Relaxed surfaces of ScHfCu4 (P4/mmm)

Miller indices refer to the conventional cell with roughly a = 3.2 Å, c = 8.2 Å. A slab's termination, or an adsorbate's site, needn't be the most stable one. Unless it was free, the lattice is the bulk crystal's, which may come from another functional.

A (110) slab (20 Cu, 5 Hf and 5 Sc atoms), relaxed in PBEsol:
30
Lattice="4.6012 0 0 0 8.2567 0 0 0 24.2024" pbc="T T F"
Sc 0 0 7.33
Hf 2.301 4.128 7.474
Cu 2.301 1.439 7.6
Cu 0 2.724 7.611
Cu 0 5.532 7.611
Cu 2.301 6.817 7.6
Sc 2.301 0 9.793
Cu 0 1.393 9.755
Cu 2.301 2.708 9.801
Hf 0 4.128 9.809
Cu 2.301 5.548 9.801
Cu 0 6.863 9.755
Sc 0 0 12.101
Cu 2.301 1.447 12.101
Cu 0 2.659 12.101
Hf 2.301 4.128 12.101
Cu 0 5.598 12.101
Cu 2.301 6.81 12.101
Sc 2.301 0 14.409
Cu 0 1.393 14.447
Cu 2.301 2.708 14.402
Hf 0 4.128 14.393
Cu 2.301 5.548 14.402
Cu 0 6.863 14.447
Cu 2.301 1.439 16.603
Cu 0 2.724 16.592
Cu 0 5.532 16.592
Cu 2.301 6.817 16.603
Hf 2.301 4.128 16.728
Sc 0 0 16.872

A (001) slab (8 Cu, 2 Hf and 2 Sc atoms), relaxed in PBEsol with the first 4 atoms held:
12
Lattice="3.2535 0 0 0 3.2535 0 0 0 30.0716" pbc="T T F"
Cu 0 0 13.078
Cu 1.627 1.627 14.315
Sc 0 0 15.757
Cu 1.627 1.627 17.198
Sc 0 0 7.537
Cu 1.627 1.627 8.923
Cu 0 0 10.154
Hf 1.627 1.627 11.633
Cu 0 0 18.433
Hf 1.627 1.627 19.904
Cu 0 0 21.417
Cu 1.627 1.627 22.422

A (111) slab (20 Cu, 5 Hf and 5 Sc atoms), relaxed in PBEsol with the first 12 atoms held:
30
Lattice="4.6012 0 0 2.3006 8.5712 0 0 0 25.7487" pbc="T T F"
Cu 4.601 5.947 10.826
Sc 2.301 7.336 11.213
Cu 2.301 0.154 11.6
Cu 4.601 1.346 11.932
Hf 2.301 2.742 12.321
Cu 4.601 4.138 12.71
Cu 2.301 5.33 13.042
Sc 4.601 6.719 13.429
Cu 2.301 8.107 13.816
Cu 2.301 0.728 14.149
Hf 4.601 2.124 14.538
Cu 2.301 3.52 14.927
Cu 4.601 2.518 7.795
Hf 2.301 4 7.96
Cu 4.601 5.319 8.38
Cu 2.301 6.541 8.7
Sc 4.601 7.986 8.84
Cu 4.601 0.696 9.414
Cu 2.301 1.959 9.622
Hf 4.601 3.338 10.124
Cu 2.301 4.727 10.515
Cu 4.601 4.736 15.281
Sc 2.301 6.107 15.616
Cu 4.601 7.462 16.174
Cu 4.601 0.196 16.332
Hf 2.301 1.49 16.795
Cu 4.601 2.882 17.04
Cu 2.301 4.109 17.385
Sc 4.601 5.415 17.912
Cu 2.301 6.921 17.901

A (112) slab (24 Cu, 6 Hf and 6 Sc atoms), relaxed in PBEsol:
36
Lattice="4.6012 0 0 0 9.4522 0 0 0 26.4591" pbc="T T F"
Cu 0 9.443 7.801
Cu 0 4.697 7.868
Sc 2.301 6.229 8.063
Hf 2.301 1.465 8.17
Cu 0 2.554 9.028
Cu 0 7.278 9.007
Cu 2.301 3.861 9.28
Cu 2.301 8.563 9.304
Hf 0 0.214 10.258
Sc 0 4.954 10.29
Cu 2.301 6.36 10.704
Cu 2.301 1.604 10.757
Cu 0 7.249 11.647
Cu 0 2.511 11.685
Sc 2.301 3.902 12.139
Hf 2.301 8.632 12.174
Cu 0 0.325 13.087
Cu 0 5.027 13.072
Cu 2.301 1.559 13.387
Cu 2.301 6.261 13.372
Sc 0 2.684 14.32
Hf 0 7.405 14.285
Cu 2.301 4.075 14.774
Cu 2.301 8.789 14.812
Cu 0 4.981 15.702
Cu 0 0.225 15.755
Sc 2.301 1.631 16.169
Hf 2.301 6.371 16.202
Cu 0 2.724 17.179
Cu 0 7.475 17.155
Cu 2.301 4.032 17.431
Cu 2.301 8.759 17.452
Hf 0 5.121 18.289
Sc 0 0.357 18.396
Cu 2.301 1.889 18.591
Cu 2.301 6.594 18.658
